Relaxed surfaces of Mo2TiB2 (P4/mbm)

Miller indices refer to the conventional cell with roughly a = 6.0 Å, c = 3.1 Å. A slab's termination, or an adsorbate's site, needn't be the most stable one. Unless it was free, the lattice is the bulk crystal's, which may come from another functional.

A (201) slab (16 B, 16 Mo and 8 Ti atoms), relaxed in r2SCAN:
40
Lattice="5.9703 0 0 0 8.685 0 0 0 22.1576" pbc="T T F"
B 5.335 1.821 7.472
B 3.621 6.163 7.472
Ti 3.032 1.381 7.718
Mo 4.143 3.841 7.663
Ti 5.924 5.723 7.718
Mo 4.812 8.184 7.663
B 0.669 0.877 8.113
B 2.316 5.22 8.113
Mo 1.007 3.222 8.241
Mo 1.978 7.564 8.241
B 5.322 4.14 9.54
B 3.634 8.483 9.54
Mo 4.916 1.783 9.743
Mo 4.04 6.126 9.743
Ti 2.99 3.663 9.948
Ti 5.965 8.005 9.948
Mo 1.926 1.212 10.299
Mo 1.059 5.554 10.299
B 0.648 3.216 10.471
B 2.337 7.558 10.471
B 3.633 2.08 11.687
B 5.322 6.422 11.687
Mo 4.912 4.084 11.859
Mo 4.044 8.426 11.859
Ti 0.005 1.633 12.21
Ti 2.98 5.975 12.21
Mo 1.931 3.512 12.415
Mo 1.054 7.855 12.415
B 2.336 1.155 12.617
B 0.649 5.498 12.617
Mo 3.993 2.074 13.916
Mo 4.963 6.416 13.916
B 5.302 0.076 14.044
B 3.654 4.418 14.044
Ti 0.047 3.915 14.44
Ti 2.939 8.257 14.44
Mo 1.158 1.454 14.494
Mo 1.827 5.797 14.494
B 2.349 3.475 14.685
B 0.636 7.817 14.685

A (201) slab with C added as an adsorbate (32 B, 1 C, 32 Mo and 16 Ti atoms), relaxed in r2SCAN with the first 40 atoms held:
81
Lattice="5.9703 8.685 0 -5.9703 8.685 0 0 0 22.1576" pbc="T T F"
B -0.636 1.821 6.222
B -2.349 6.163 6.222
B 3.621 6.163 6.222
B -0.636 10.506 6.222
Mo -1.827 3.841 6.413
Mo -1.158 8.184 6.413
Mo 4.812 8.184 6.413
Mo -1.827 12.526 6.413
Ti -0.047 5.723 6.468
Ti -2.939 10.066 6.468
Ti 3.032 10.066 6.468
Ti -0.047 14.408 6.468
B 2.316 5.22 6.863
B -5.302 9.562 6.863
B 0.669 9.562 6.863
B 2.316 13.905 6.863
Mo 1.007 3.222 6.991
Mo -3.993 7.564 6.991
Mo 1.978 7.564 6.991
Mo 1.007 11.907 6.991
B -0.649 4.14 8.29
B -2.336 8.483 8.29
B 3.634 8.483 8.29
B -0.649 12.825 8.29
Mo -1.054 1.783 8.493
Mo -1.931 6.126 8.493
Mo 4.04 6.126 8.493
Mo -1.054 10.468 8.493
Ti -0.005 8.005 8.698
Ti -2.98 12.348 8.698
Ti 2.99 12.348 8.698
Ti -0.005 16.69 8.698
Mo 1.059 5.554 9.049
Mo -4.044 9.897 9.049
Mo 1.926 9.897 9.049
Mo 1.059 14.239 9.049
B 0.648 3.216 9.221
B -3.633 7.558 9.221
B 2.337 7.558 9.221
B 0.648 11.901 9.221
B -0.64 6.426 10.418
B -2.338 10.763 10.435
B 3.635 10.768 10.437
B -0.64 15.111 10.436
Mo -1.049 4.097 10.618
Mo -1.934 8.427 10.605
Mo 4.045 8.431 10.608
Mo -1.05 12.763 10.604
Ti -3.009 5.972 10.945
Ti 3.012 5.969 10.912
Ti 0.006 1.641 10.964
Ti 0.008 10.307 10.968
Mo 1.933 3.518 11.171
Mo 1.051 7.833 11.203
Mo -4.916 7.857 11.165
Mo 1.932 12.198 11.163
B 0.667 5.496 11.36
B -3.639 9.843 11.366
B 2.336 9.834 11.373
B 0.643 14.183 11.368
B -2.335 4.396 12.735
Mo -1.033 6.392 12.708
Mo -1.979 10.743 12.663
Mo 4.002 10.758 12.665
Mo -1.008 15.096 12.662
B -0.662 8.77 12.777
B 5.309 8.762 12.789
B -2.291 13.077 12.782
Mo 1.902 5.811 13.245
Ti -3.04 8.259 13.195
Ti 2.964 8.281 13.196
Mo -4.816 10.148 13.247
Ti 0.048 12.588 13.193
Mo 1.822 14.473 13.236
Ti 0.039 3.971 13.308
Mo 1.172 10.132 13.263
B 2.34 3.482 13.43
B -5.331 7.812 13.429
B 2.341 12.151 13.429
B 0.588 7.768 13.58
C 0.228 6.246 14.211

A (201) slab with C added as an adsorbate (32 B, 1 C, 32 Mo and 16 Ti atoms), relaxed in r2SCAN with the first 40 atoms held:
81
Lattice="5.9703 8.685 0 -5.9703 8.685 0 0 0 22.1576" pbc="T T F"
B -0.636 1.821 6.222
B -2.349 6.163 6.222
B 3.621 6.163 6.222
B -0.636 10.506 6.222
Mo -1.827 3.841 6.413
Mo -1.158 8.184 6.413
Mo 4.812 8.184 6.413
Mo -1.827 12.526 6.413
Ti -0.047 5.723 6.468
Ti -2.939 10.066 6.468
Ti 3.032 10.066 6.468
Ti -0.047 14.408 6.468
B 2.316 5.22 6.863
B -5.302 9.562 6.863
B 0.669 9.562 6.863
B 2.316 13.905 6.863
Mo 1.007 3.222 6.991
Mo -3.993 7.564 6.991
Mo 1.978 7.564 6.991
Mo 1.007 11.907 6.991
B -0.649 4.14 8.29
B -2.336 8.483 8.29
B 3.634 8.483 8.29
B -0.649 12.825 8.29
Mo -1.054 1.783 8.493
Mo -1.931 6.126 8.493
Mo 4.04 6.126 8.493
Mo -1.054 10.468 8.493
Ti -0.005 8.005 8.698
Ti -2.98 12.348 8.698
Ti 2.99 12.348 8.698
Ti -0.005 16.69 8.698
Mo 1.059 5.554 9.049
Mo -4.044 9.897 9.049
Mo 1.926 9.897 9.049
Mo 1.059 14.239 9.049
B 0.648 3.216 9.221
B -3.633 7.558 9.221
B 2.337 7.558 9.221
B 0.648 11.901 9.221
B -0.649 6.42 10.436
B -2.344 10.767 10.43
B 3.625 10.762 10.428
B -0.644 15.117 10.428
Mo -1.072 4.084 10.604
Mo -1.936 8.423 10.596
Mo 4.044 8.427 10.602
Mo -1.045 12.774 10.601
Ti -3.006 5.99 10.944
Ti 0.016 10.293 10.933
Ti 0.003 1.641 10.973
Ti 2.969 5.982 10.95
Mo 1.945 3.489 11.242
Mo 1.064 7.848 11.17
Mo -4.914 7.876 11.168
Mo 1.912 12.194 11.168
B 0.634 5.483 11.401
B -3.625 9.845 11.389
B 2.326 9.829 11.355
B 0.647 14.193 11.365
Mo -1.86 10.703 12.63
B -2.202 13.143 12.609
B -2.456 4.447 12.68
Mo -1.019 6.447 12.651
Mo 3.951 10.729 12.659
Mo -0.987 15.127 12.652
B -0.641 8.733 12.812
B 5.3 8.79 12.795
Ti 2.95 8.24 13.197
Ti -3.026 8.285 13.203
Mo 1.16 10.131 13.248
Ti 0.042 12.584 13.225
Mo 1.791 14.507 13.246
Ti -0.331 3.96 13.29
Mo 1.816 5.723 13.282
Mo -4.849 10.195 13.273
B 0.666 7.764 13.431
B -5.317 7.872 13.436
B 2.318 12.154 13.449
B -3.112 12.157 13.635
C 1.453 3.655 13.978

A (201) slab with O added as an adsorbate (32 B, 32 Mo, 1 O and 16 Ti atoms), relaxed in r2SCAN with the first 40 atoms held:
81
Lattice="5.9703 8.685 0 -5.9703 8.685 0 0 0 22.1576" pbc="T T F"
B -0.636 1.821 6.222
B -2.349 6.163 6.222
B 3.621 6.163 6.222
B -0.636 10.506 6.222
Mo -1.827 3.841 6.413
Mo -1.158 8.184 6.413
Mo 4.812 8.184 6.413
Mo -1.827 12.526 6.413
Ti -0.047 5.723 6.468
Ti -2.939 10.066 6.468
Ti 3.032 10.066 6.468
Ti -0.047 14.408 6.468
B 2.316 5.22 6.863
B -5.302 9.562 6.863
B 0.669 9.562 6.863
B 2.316 13.905 6.863
Mo 1.007 3.222 6.991
Mo -3.993 7.564 6.991
Mo 1.978 7.564 6.991
Mo 1.007 11.907 6.991
B -0.649 4.14 8.29
B -2.336 8.483 8.29
B 3.634 8.483 8.29
B -0.649 12.825 8.29
Mo -1.054 1.783 8.493
Mo -1.931 6.126 8.493
Mo 4.04 6.126 8.493
Mo -1.054 10.468 8.493
Ti -0.005 8.005 8.698
Ti -2.98 12.348 8.698
Ti 2.99 12.348 8.698
Ti -0.005 16.69 8.698
Mo 1.059 5.554 9.049
Mo -4.044 9.897 9.049
Mo 1.926 9.897 9.049
Mo 1.059 14.239 9.049
B 0.648 3.216 9.221
B -3.633 7.558 9.221
B 2.337 7.558 9.221
B 0.648 11.901 9.221
B -0.643 6.425 10.437
B -2.338 10.761 10.432
B 3.632 10.767 10.439
B -0.649 15.11 10.452
Mo -1.054 4.088 10.608
Mo -1.928 8.421 10.609
Mo 4.046 8.431 10.622
Mo -1.059 12.78 10.619
Ti 2.981 5.973 10.945
Ti 0.003 1.639 10.957
Ti -2.983 5.979 10.962
Ti 0.006 10.32 10.955
Mo 1.923 3.525 11.174
Mo -4.939 7.842 11.175
Mo 1.061 7.859 11.166
Mo 1.928 12.208 11.162
B 0.648 5.502 11.372
B -3.639 9.838 11.362
B 2.338 9.853 11.38
B 0.662 14.181 11.357
Mo -0.977 6.42 12.67
Mo -1.985 10.736 12.657
Mo 3.993 10.782 12.666
B -2.326 13.006 12.689
B -2.313 4.431 12.798
B -0.664 8.767 12.785
B 5.325 8.783 12.752
Mo -1.022 15.103 12.759
Ti 0.039 3.913 13.206
Ti -3.026 8.253 13.193
Mo -4.8 10.138 13.242
Mo 1.14 10.182 13.249
Ti 0.047 12.601 13.178
Mo 1.817 14.495 13.238
Mo 1.895 5.821 13.253
Ti 2.944 8.291 13.258
B 2.335 3.475 13.433
B -5.328 7.834 13.433
B 0.654 7.839 13.405
B 2.35 12.179 13.437
O 3.524 6.744 14.202

A (201) slab with O added as an adsorbate (32 B, 32 Mo, 1 O and 16 Ti atoms), relaxed in r2SCAN with the first 40 atoms held:
81
Lattice="5.9703 8.685 0 -5.9703 8.685 0 0 0 22.1576" pbc="T T F"
B -0.636 1.821 6.222
B -2.349 6.163 6.222
B 3.621 6.163 6.222
B -0.636 10.506 6.222
Mo -1.827 3.841 6.413
Mo -1.158 8.184 6.413
Mo 4.812 8.184 6.413
Mo -1.827 12.526 6.413
Ti -0.047 5.723 6.468
Ti -2.939 10.066 6.468
Ti 3.032 10.066 6.468
Ti -0.047 14.408 6.468
B 2.316 5.22 6.863
B -5.302 9.562 6.863
B 0.669 9.562 6.863
B 2.316 13.905 6.863
Mo 1.007 3.222 6.991
Mo -3.993 7.564 6.991
Mo 1.978 7.564 6.991
Mo 1.007 11.907 6.991
B -0.649 4.14 8.29
B -2.336 8.483 8.29
B 3.634 8.483 8.29
B -0.649 12.825 8.29
Mo -1.054 1.783 8.493
Mo -1.931 6.126 8.493
Mo 4.04 6.126 8.493
Mo -1.054 10.468 8.493
Ti -0.005 8.005 8.698
Ti -2.98 12.348 8.698
Ti 2.99 12.348 8.698
Ti -0.005 16.69 8.698
Mo 1.059 5.554 9.049
Mo -4.044 9.897 9.049
Mo 1.926 9.897 9.049
Mo 1.059 14.239 9.049
B 0.648 3.216 9.221
B -3.633 7.558 9.221
B 2.337 7.558 9.221
B 0.648 11.901 9.221
B -0.648 6.426 10.434
B -2.339 10.767 10.442
B 3.631 10.766 10.433
B -0.644 15.108 10.439
Mo -1.062 4.088 10.605
Mo -1.928 8.429 10.604
Mo 4.043 8.43 10.614
Mo -1.056 12.769 10.603
Ti 0.005 1.636 10.957
Ti -2.992 5.976 10.962
Ti 2.978 5.975 10.955
Ti 0.003 10.32 10.958
Mo 1.929 3.521 11.162
Mo -4.916 7.847 11.195
Mo 1.053 7.859 11.164
Mo 1.927 12.194 11.159
B 0.649 5.501 11.364
B -3.635 9.847 11.38
B 2.332 9.84 11.365
B 0.649 14.174 11.378
Mo -1.007 6.423 12.659
Mo -1.983 10.769 12.669
Mo 3.979 10.763 12.664
Mo -1.042 15.08 12.661
B -2.322 4.413 12.763
B -0.673 8.768 12.791
B 5.284 8.781 12.782
B -2.322 13.108 12.796
Ti 0.045 3.909 13.188
Mo 1.825 5.808 13.239
Ti -3.001 8.269 13.208
Ti 2.936 8.263 13.197
Mo 1.15 10.145 13.242
Mo -4.828 10.207 13.23
Ti 0.039 12.617 13.198
Mo 1.86 14.453 13.271
B 2.347 3.488 13.441
B 0.633 7.824 13.432
B 2.332 12.171 13.422
B 0.543 16.483 13.506
O -4.414 7.651 14.461
